Relaxed structures from a DFT study of the reaction Si* + 2 GaCl3(g) → [2 Ga in Si's place, with 2 Cl adsorbed]* + SiCl4(g) at a top Si atom (originally bonded to 4 O) on amorphous SiO2 with 1.4 free OH per nm²

They can include metastable forms and reference structures, such as a clean host or a free molecule. Learned potentials proposed many of the starting structures, and made any amorphous part.

A slab (Cl2Ga2H8O58Si28), relaxed in r2SCAN+rVV10 with the first 34 atoms held:
98
Lattice="12.0481 0 0 -0.1842 12.0409 0 0 0 30" pbc="T T F"
H 6.495 8.504 6
H 1.397 2.37 6.221
H 5.891 4.253 6.189
H 11.44 11.547 6.235
O 0.269 11.591 6.618
O 0.771 2.226 6.933
O 8.161 3.645 7.092
H 10.633 4.226 7.212
Si 6.606 3.958 7.436
Si 6.571 8.685 7.449
Si 0.771 0.764 7.654
O 7.192 10.182 7.744
H 2.94 4.14 7.884
Si 9.444 3.98 8.027
O 5.941 2.668 8.148
O 7.549 7.546 8.092
O 5.076 8.57 8.086
O 2.237 0.405 8.21
O 6.488 5.182 8.481
O 9.145 0.083 8.704
O 11.695 0.874 8.784
O 9.067 5.368 8.81
O 3.884 10.753 8.875
O 9.703 2.679 8.951
Si 7.654 6.183 8.968
Si 7.948 10.878 9.001
Si 3.326 0.06 9.346
Si 10.2 1.178 9.301
Si 4.285 9.267 9.312
O 8.806 9.659 9.647
O 2.968 8.441 9.835
O 6.863 11.426 10.101
O 5.329 9.28 10.562
O 2.308 11.819 10.685
Si 2.93 4.265 9.378
Si 5.339 2.514 9.629
O 3.027 5.858 9.574
O 4.5 1.133 9.66
O 4.297 3.671 10.014
O 1.697 3.584 10.228
O 7.362 6.455 10.532
O 6.648 2.731 10.551
Si 2.861 7.046 10.63
O 10.398 1.02 10.888
Si 9.23 9.539 11.227
O 1.426 6.833 11.335
O 10.757 9.978 11.499
O 9.211 3.213 11.732
O 4.116 7.141 11.675
Si 7.164 11.656 11.672
Si 7.697 2.614 11.756
Si 1.331 3.246 11.798
O 9.025 8.031 11.772
O 8.031 1.046 11.87
O 11.799 2.954 12.015
Si 7.726 7.09 11.96
Si 5.042 8.454 11.955
Si 10.41 2.132 12.065
O 8.208 10.49 12.068
Si 2.084 0.257 12.186
O 2.124 1.891 12.262
O 6.476 7.973 12.522
O 0.391 11.786 12.499
O 1.723 4.575 12.674
O 5.935 11.796 12.722
Si 1.155 6.122 12.776
Si 11.516 10.497 12.845
O 6.98 3.209 13.048
O 4.355 9.399 13.049
O 7.983 5.969 13.088
O 11.654 6.096 13.221
O 2.901 11.637 13.284
O 0.424 9.319 13.395
O 10.162 1.354 13.473
O 1.974 7.116 13.804
O 10.342 10.88 13.911
Si 3.679 10.446 14.079
Si 6.385 0.1 14.324
Si 9.646 0.119 14.411
Si 1.304 8.464 14.474
O 7.838 11.832 14.507
Si 7.221 3.028 14.636
Si 7.806 5.899 14.702
H 6.642 7.783 14.711
O 6.304 1.655 14.896
O 2.552 9.511 14.889
O 4.943 11.201 14.908
Ga 11.246 6.362 14.957
O 8.733 2.822 15.169
O 6.935 4.579 15.165
O 9.362 5.762 15.304
O 7.167 7.244 15.311
O 0.205 7.808 15.524
O 11.505 4.616 15.75
Ga 9.706 4.03 16.107
Cl 10.286 0.452 16.322
H 0.126 4.44 16.418
Cl 9.549 3.913 18.217

A slab (Cl2Ga2H8O58Si28), relaxed in r2SCAN+rVV10 with the first 34 atoms held:
98
Lattice="12.0481 0 0 -0.1842 12.0409 0 0 0 30" pbc="T T F"
H 6.495 8.504 6
H 1.397 2.37 6.221
H 5.891 4.253 6.189
H 11.44 11.547 6.235
O 0.269 11.591 6.618
O 0.771 2.226 6.933
O 8.161 3.645 7.092
H 10.633 4.226 7.212
Si 6.606 3.958 7.436
Si 6.571 8.685 7.449
Si 0.771 0.764 7.654
O 7.192 10.182 7.744
H 2.94 4.14 7.884
Si 9.444 3.98 8.027
O 5.941 2.668 8.148
O 7.549 7.546 8.092
O 5.076 8.57 8.086
O 2.237 0.405 8.21
O 6.488 5.182 8.481
O 9.145 0.083 8.704
O 11.695 0.874 8.784
O 9.067 5.368 8.81
O 3.884 10.753 8.875
O 9.703 2.679 8.951
Si 7.654 6.183 8.968
Si 7.948 10.878 9.001
Si 3.326 0.06 9.346
Si 10.2 1.178 9.301
Si 4.285 9.267 9.312
O 8.806 9.659 9.647
O 2.968 8.441 9.835
O 6.863 11.426 10.101
O 5.329 9.28 10.562
O 2.308 11.819 10.685
Si 2.93 4.264 9.377
Si 5.338 2.514 9.628
O 3.025 5.856 9.57
O 4.5 1.133 9.661
O 4.296 3.671 10.015
O 1.697 3.579 10.227
O 7.384 6.438 10.541
O 6.647 2.731 10.552
Si 2.866 7.045 10.628
O 10.393 1.016 10.888
Si 9.237 9.536 11.224
O 1.43 6.83 11.332
O 10.765 9.975 11.494
O 9.21 3.208 11.74
O 4.12 7.135 11.671
Si 7.167 11.65 11.671
Si 7.694 2.614 11.757
Si 1.332 3.24 11.796
O 9.036 8.03 11.772
O 8.021 1.046 11.88
O 11.799 2.947 12.017
Si 7.724 7.104 11.967
Si 5.044 8.452 11.954
Si 10.409 2.126 12.066
O 8.226 10.499 12.065
Si 2.085 0.252 12.187
O 2.124 1.887 12.264
O 6.484 7.995 12.489
O 0.393 11.781 12.5
O 1.725 4.568 12.673
O 5.937 11.774 12.722
Si 1.159 6.116 12.768
Si 11.521 10.488 12.841
O 4.328 9.396 13.03
O 6.979 3.214 13.052
O 7.976 6.01 13.128
O 11.656 6.088 13.207
O 2.897 11.635 13.293
O 0.426 9.309 13.393
O 10.164 1.342 13.472
O 1.975 7.103 13.805
O 10.348 10.868 13.912
Si 3.675 10.435 14.075
Si 6.386 0.075 14.322
Si 9.647 0.104 14.406
Si 1.305 8.453 14.471
O 7.84 11.818 14.511
Si 7.219 3.004 14.635
Si 7.798 5.874 14.727
O 6.303 1.634 14.891
Ga 11.25 6.346 14.941
O 2.55 9.5 14.895
O 4.94 11.186 14.909
O 8.732 2.802 15.163
O 6.927 4.551 15.186
O 9.374 5.736 15.291
O 7.129 7.198 15.354
O 0.204 7.791 15.52
O 11.514 4.591 15.726
Ga 9.723 4.003 16.087
H 6.5 7.111 16.071
Cl 10.292 0.443 16.32
H 0.159 4.39 16.362
Cl 9.546 3.911 18.201

A slab (Cl2Ga2H8O58Si28), relaxed in r2SCAN+rVV10 with the first 34 atoms held:
98
Lattice="12.0481 0 0 -0.1842 12.0409 0 0 0 30" pbc="T T F"
H 6.495 8.504 6
H 1.397 2.37 6.221
H 5.891 4.253 6.189
H 11.44 11.547 6.235
O 0.269 11.591 6.618
O 0.771 2.226 6.933
O 8.161 3.645 7.092
H 10.633 4.226 7.212
Si 6.606 3.958 7.436
Si 6.571 8.685 7.449
Si 0.771 0.764 7.654
O 7.192 10.182 7.744
H 2.94 4.14 7.884
Si 9.444 3.98 8.027
O 5.941 2.668 8.148
O 7.549 7.546 8.092
O 5.076 8.57 8.086
O 2.237 0.405 8.21
O 6.488 5.182 8.481
O 9.145 0.083 8.704
O 11.695 0.874 8.784
O 9.067 5.368 8.81
O 3.884 10.753 8.875
O 9.703 2.679 8.951
Si 7.654 6.183 8.968
Si 7.948 10.878 9.001
Si 3.326 0.06 9.346
Si 10.2 1.178 9.301
Si 4.285 9.267 9.312
O 8.806 9.659 9.647
O 2.968 8.441 9.835
O 6.863 11.426 10.101
O 5.329 9.28 10.562
O 2.308 11.819 10.685
Si 3.028 4.291 9.379
O 4.463 1.144 9.637
Si 5.361 2.465 9.622
O 3.032 5.882 9.583
O 4.413 3.703 10.021
O 1.809 3.636 10.237
O 6.702 2.335 10.518
O 7.305 6.416 10.531
Si 2.846 7.058 10.65
O 10.373 1.076 10.885
Si 9.127 9.441 11.265
O 1.424 6.925 11.4
O 9.084 3.201 11.615
O 11.751 3.213 11.732
O 4.11 7.1 11.676
O 10.573 10.008 11.693
Si 7.063 11.525 11.696
Si 7.675 2.445 11.77
Si 1.316 3.368 11.77
O 8.953 7.911 11.783
Si 10.444 2.316 11.94
Si 5.012 8.432 11.936
Si 7.617 6.993 12.007
Si 1.986 0.307 12.15
O 7.991 10.282 12.074
O 8.136 0.85 12.176
O 1.977 1.949 12.247
O 6.417 7.949 12.546
O 0.297 11.824 12.458
O 5.744 11.771 12.585
O 1.635 4.686 12.712
Si 0.983 6.22 12.804
O 4.182 9.412 12.873
O 6.817 2.985 12.982
O 11.435 6.035 12.977
Si 11.258 10.735 12.997
O 7.756 5.83 13.119
O 2.837 11.732 13.238
O 10.315 1.667 13.381
O 0.07 9.597 13.779
Si 9.105 0.599 13.929
Si 3.583 10.465 13.931
O 10.029 11.368 13.889
O 1.46 7.278 13.966
Si 5.991 11.957 14.239
O 7.582 11.63 14.392
Ga 10.51 6.024 14.48
Si 7.009 2.586 14.557
Si 1.167 8.756 14.65
Si 7.648 5.378 14.719
O 5.889 1.425 14.8
O 8.448 1.887 14.811
O 2.522 9.628 14.793
O 4.837 10.993 14.842
O 9.185 5.006 15.052
Cl 9.744 8.136 15.125
O 6.824 4.045 15.21
H 7.043 7.462 15.288
O 6.92 6.551 15.557
O 11.572 5.932 16.085
O 0.667 8.576 16.164
H 11.184 5.236 16.634
Ga 11.338 7.688 16.794
Cl 10.593 7.737 18.75

A slab (Cl2Ga2H8O58Si28), relaxed in r2SCAN+rVV10 with the first 34 atoms held:
98
Lattice="12.0481 0 0 -0.1842 12.0409 0 0 0 30" pbc="T T F"
H 6.495 8.504 6
H 1.397 2.37 6.221
H 5.891 4.253 6.189
H 11.44 11.547 6.235
O 0.269 11.591 6.618
O 0.771 2.226 6.933
O 8.161 3.645 7.092
H 10.633 4.226 7.212
Si 6.606 3.958 7.436
Si 6.571 8.685 7.449
Si 0.771 0.764 7.654
O 7.192 10.182 7.744
H 2.94 4.14 7.884
Si 9.444 3.98 8.027
O 5.941 2.668 8.148
O 7.549 7.546 8.092
O 5.076 8.57 8.086
O 2.237 0.405 8.21
O 6.488 5.182 8.481
O 9.145 0.083 8.704
O 11.695 0.874 8.784
O 9.067 5.368 8.81
O 3.884 10.753 8.875
O 9.703 2.679 8.951
Si 7.654 6.183 8.968
Si 7.948 10.878 9.001
Si 3.326 0.06 9.346
Si 10.2 1.178 9.301
Si 4.285 9.267 9.312
O 8.806 9.659 9.647
O 2.968 8.441 9.835
O 6.863 11.426 10.101
O 5.329 9.28 10.562
O 2.308 11.819 10.685
Si 3.026 4.292 9.378
O 4.463 1.145 9.637
Si 5.359 2.466 9.621
O 3.028 5.882 9.582
O 4.411 3.705 10.02
O 1.807 3.634 10.236
O 6.696 2.342 10.524
O 7.313 6.412 10.533
Si 2.844 7.058 10.649
O 10.373 1.074 10.885
Si 9.129 9.44 11.265
O 1.421 6.924 11.397
O 9.084 3.201 11.613
O 11.751 3.21 11.734
O 4.106 7.098 11.676
O 10.577 10.004 11.696
Si 7.064 11.523 11.696
Si 7.676 2.445 11.771
Si 1.315 3.366 11.77
O 8.956 7.91 11.786
Si 10.443 2.314 11.94
Si 5.011 8.43 11.935
Si 7.617 6.998 12.009
O 7.998 10.285 12.073
Si 1.988 0.305 12.151
O 8.133 0.851 12.175
O 1.977 1.948 12.249
O 6.416 7.949 12.532
O 0.3 11.819 12.461
O 5.746 11.764 12.586
O 1.634 4.685 12.712
Si 0.981 6.219 12.8
O 4.175 9.412 12.867
O 6.829 2.986 12.992
O 11.433 6.034 12.971
Si 11.261 10.729 13
O 7.756 5.827 13.117
O 2.839 11.731 13.24
O 10.311 1.665 13.382
O 0.07 9.593 13.789
Si 9.109 0.594 13.934
Si 3.585 10.462 13.929
O 10.035 11.366 13.894
O 1.462 7.274 13.964
Si 5.995 11.946 14.239
O 7.587 11.628 14.391
Ga 10.512 6.024 14.477
Si 7.016 2.573 14.562
Si 7.657 5.364 14.703
Si 1.172 8.751 14.653
O 5.893 1.415 14.802
O 8.454 1.879 14.826
O 2.525 9.626 14.795
O 4.836 10.99 14.843
O 9.19 4.991 15.044
O 6.826 4.034 15.222
Cl 9.754 8.115 15.16
O 6.972 6.617 15.463
O 11.596 5.907 16.067
O 0.687 8.561 16.172
H 6.495 6.432 16.273
H 11.222 5.204 16.615
Ga 11.355 7.662 16.783
Cl 10.651 7.665 18.762

A slab (Cl2Ga2H8O58Si28), relaxed in r2SCAN+rVV10 with the first 34 atoms held:
98
Lattice="12.0481 0 0 -0.1842 12.0409 0 0 0 30" pbc="T T F"
H 6.495 8.504 6
H 1.397 2.37 6.221
H 5.891 4.253 6.189
H 11.44 11.547 6.235
O 0.269 11.591 6.618
O 0.771 2.226 6.933
O 8.161 3.645 7.092
H 10.633 4.226 7.212
Si 6.606 3.958 7.436
Si 6.571 8.685 7.449
Si 0.771 0.764 7.654
O 7.192 10.182 7.744
H 2.94 4.14 7.884
Si 9.444 3.98 8.027
O 5.941 2.668 8.148
O 7.549 7.546 8.092
O 5.076 8.57 8.086
O 2.237 0.405 8.21
O 6.488 5.182 8.481
O 9.145 0.083 8.704
O 11.695 0.874 8.784
O 9.067 5.368 8.81
O 3.884 10.753 8.875
O 9.703 2.679 8.951
Si 7.654 6.183 8.968
Si 7.948 10.878 9.001
Si 3.326 0.06 9.346
Si 10.2 1.178 9.301
Si 4.285 9.267 9.312
O 8.806 9.659 9.647
O 2.968 8.441 9.835
O 6.863 11.426 10.101
O 5.329 9.28 10.562
O 2.308 11.819 10.685
Si 2.982 4.297 9.357
O 3.065 5.888 9.528
Si 5.339 2.502 9.63
O 4.48 1.142 9.65
O 4.34 3.699 10.006
O 1.75 3.647 10.211
O 6.599 2.608 10.632
O 7.387 6.396 10.552
Si 2.859 7.044 10.609
O 10.455 1.077 10.873
O 1.402 6.823 11.28
Si 9.111 9.504 11.278
O 9.15 3.238 11.552
O 4.09 7.12 11.672
O 10.531 10.131 11.741
Si 7.074 11.606 11.682
Si 7.72 2.504 11.762
Si 1.351 3.34 11.766
O 9.004 7.974 11.792
O 8.115 0.925 11.901
Si 10.449 2.304 11.921
O 11.791 3.179 11.854
Si 5.044 8.419 11.949
Si 7.714 6.998 12.021
O 7.965 10.33 12.084
Si 2.03 0.296 12.162
O 2.052 1.936 12.231
O 6.449 7.887 12.51
O 0.338 11.849 12.521
O 5.789 11.887 12.638
O 1.747 4.649 12.684
Si 1.149 6.19 12.757
O 4.288 9.396 12.98
Si 11.318 10.737 13.033
O 7.162 2.972 13.174
O 7.99 5.878 13.161
O 2.862 11.681 13.246
O 10.24 1.604 13.343
O 11.668 6.134 13.261
O 1.881 7.316 13.714
O 0.142 9.504 13.653
Si 3.638 10.464 13.996
O 10.231 11.34 14.134
Si 9.307 0.543 14.202
Si 6.259 0.042 14.271
O 7.691 11.705 14.327
Si 1.256 8.634 14.451
Si 7.421 2.629 14.741
Si 7.985 5.654 14.793
O 2.499 9.621 14.854
O 4.873 11.136 14.87
O 6.185 1.533 14.965
Ga 11.152 6.383 14.951
O 8.758 1.784 15.188
O 7.548 4.138 15.329
O 9.466 6.005 15.345
O 6.878 6.68 15.38
O 0.315 7.921 15.639
H 6.408 6.442 16.18
O 0.075 5.471 16.309
H 11.589 4.892 16.864
Cl 3.096 6.761 17.051
Ga 0.986 6.949 17.134
Cl -0.008 7.435 18.941

A slab (Cl2Ga2H8O58Si28), relaxed in r2SCAN+rVV10 with the first 34 atoms held:
98
Lattice="12.0481 0 0 -0.1842 12.0409 0 0 0 30" pbc="T T F"
H 6.495 8.504 6
H 1.397 2.37 6.221
H 5.891 4.253 6.189
H 11.44 11.547 6.235
O 0.269 11.591 6.618
O 0.771 2.226 6.933
O 8.161 3.645 7.092
H 10.633 4.226 7.212
Si 6.606 3.958 7.436
Si 6.571 8.685 7.449
Si 0.771 0.764 7.654
O 7.192 10.182 7.744
H 2.94 4.14 7.884
Si 9.444 3.98 8.027
O 5.941 2.668 8.148
O 7.549 7.546 8.092
O 5.076 8.57 8.086
O 2.237 0.405 8.21
O 6.488 5.182 8.481
O 9.145 0.083 8.704
O 11.695 0.874 8.784
O 9.067 5.368 8.81
O 3.884 10.753 8.875
O 9.703 2.679 8.951
Si 7.654 6.183 8.968
Si 7.948 10.878 9.001
Si 3.326 0.06 9.346
Si 10.2 1.178 9.301
Si 4.285 9.267 9.312
O 8.806 9.659 9.647
O 2.968 8.441 9.835
O 6.863 11.426 10.101
O 5.329 9.28 10.562
O 2.308 11.819 10.685
Si 3.18 4.34 9.306
O 3.254 5.931 9.444
Si 5.374 2.471 9.622
O 4.442 1.17 9.651
O 4.516 3.763 10.014
O 1.992 3.633 10.117
O 6.677 2.426 10.535
O 7.349 6.385 10.553
Si 2.894 7.019 10.553
O 10.422 1.193 10.928
O 11.808 3.363 11.1
O 1.402 6.712 11.082
Si 9.074 9.454 11.264
Si 1.324 3.338 11.541
O 9.059 3.302 11.498
O 10.517 10.057 11.636
Si 7.72 2.423 11.726
Si 10.529 2.612 11.743
O 4.056 7.109 11.686
Si 7.09 11.579 11.699
O 8.951 7.933 11.802
Si 5.001 8.42 11.947
O 8.14 0.876 11.977
Si 7.656 6.97 12.031
Si 1.912 0.274 12.121
O 7.954 10.285 12.098
O 1.846 1.917 12.153
O 0.226 11.809 12.437
Si 0.939 6.113 12.512
O 6.392 7.862 12.536
O 1.606 4.574 12.606
O 11.422 5.856 12.735
O 5.808 11.764 12.685
O 4.19 9.389 12.939
Si 11.195 10.722 12.949
O 6.983 2.932 13.046
O 7.907 5.824 13.167
O 2.695 11.644 13.242
O 10.806 2.787 13.344
O 1.487 7.227 13.572
O -0.083 9.52 13.711
Ga 11.03 4.492 13.875
O 10.028 11.449 13.85
Si 3.424 10.378 13.964
Si 5.92 11.883 14.334
Si 0.976 8.524 14.449
Si 7.368 2.453 14.542
O 8.726 1.557 14.706
Si 8.15 5.42 14.731
O 2.309 9.461 14.747
O 7.4 11.269 14.701
Si 8.864 11.997 14.847
O 6.154 1.394 14.907
O 9.795 5.448 14.947
O 4.62 11.063 14.879
O 7.628 3.926 15.209
H 1.065 4.901 15.282
O 0.109 4.859 15.397
O 7.467 6.561 15.639
O 0.188 7.866 15.701
Ga 11.214 6.414 16.005
H 7.583 6.523 16.592
Cl 9.544 11.651 16.729
Cl 10.332 6.408 17.932

A slab (Cl2Ga2H8O58Si28), relaxed in r2SCAN+rVV10 with the first 34 atoms held:
98
Lattice="12.0481 0 0 -0.1842 12.0409 0 0 0 30" pbc="T T F"
H 6.495 8.504 6
H 1.397 2.37 6.221
H 5.891 4.253 6.189
H 11.44 11.547 6.235
O 0.269 11.591 6.618
O 0.771 2.226 6.933
O 8.161 3.645 7.092
H 10.633 4.226 7.212
Si 6.606 3.958 7.436
Si 6.571 8.685 7.449
Si 0.771 0.764 7.654
O 7.192 10.182 7.744
H 2.94 4.14 7.884
Si 9.444 3.98 8.027
O 5.941 2.668 8.148
O 7.549 7.546 8.092
O 5.076 8.57 8.086
O 2.237 0.405 8.21
O 6.488 5.182 8.481
O 9.145 0.083 8.704
O 11.695 0.874 8.784
O 9.067 5.368 8.81
O 3.884 10.753 8.875
O 9.703 2.679 8.951
Si 7.654 6.183 8.968
Si 7.948 10.878 9.001
Si 3.326 0.06 9.346
Si 10.2 1.178 9.301
Si 4.285 9.267 9.312
O 8.806 9.659 9.647
O 2.968 8.441 9.835
O 6.863 11.426 10.101
O 5.329 9.28 10.562
O 2.308 11.819 10.685
Si 2.924 4.274 9.393
Si 5.334 2.514 9.616
O 2.979 5.864 9.615
O 4.493 1.138 9.663
O 4.303 3.68 10.017
O 1.693 3.599 10.256
O 6.704 2.693 10.452
O 7.39 6.452 10.539
Si 2.859 7.062 10.673
O 10.347 1.016 10.892
Si 9.244 9.531 11.23
O 10.793 9.947 11.447
O 1.467 6.866 11.469
Si 7.651 2.624 11.73
O 4.136 7.138 11.686
Si 7.166 11.64 11.678
O 9.177 3.204 11.819
Si 1.306 3.259 11.821
O 9.029 8.03 11.803
O 7.962 1.06 11.955
O 11.763 2.954 11.992
Si 7.717 7.084 11.989
Si 5.063 8.454 11.95
Si 10.39 2.106 12.082
O 8.264 10.525 12.077
Si 2.083 0.277 12.174
O 2.101 1.905 12.264
O 6.498 8.014 12.503
O 0.393 11.782 12.461
O 1.677 4.57 12.73
Si 11.692 10.37 12.732
O 5.891 11.72 12.681
O 6.778 3.267 12.899
Si 1.141 6.121 12.884
O 4.33 9.428 12.977
O 7.905 5.948 13.117
O 0.793 9.261 13.057
O 11.607 6.106 13.236
O 2.917 11.687 13.267
O 10.16 1.267 13.467
O 1.884 7.059 14.018
Si 3.711 10.481 14.016
O 10.691 10.455 14.015
Si 6.223 0.126 14.266
Ga 10.755 5.102 14.431
Si 1.456 8.591 14.401
Si 6.906 2.981 14.48
O 7.658 11.987 14.592
Si 9.091 1.02 14.663
O 5.916 1.684 14.709
Si 7.737 5.753 14.747
O 8.397 2.469 14.897
O 2.676 9.568 14.885
O 4.906 11.186 14.914
O 11.603 3.655 14.972
O 6.784 4.455 15.123
O 9.263 5.576 15.257
Ga 10.844 9.417 15.438
O 6.985 6.989 15.456
O 0.335 8.556 15.579
H 11.134 3.206 15.684
H 7.503 7.766 15.68
Cl 10.187 0.571 16.326
Cl 9.285 9.048 16.787
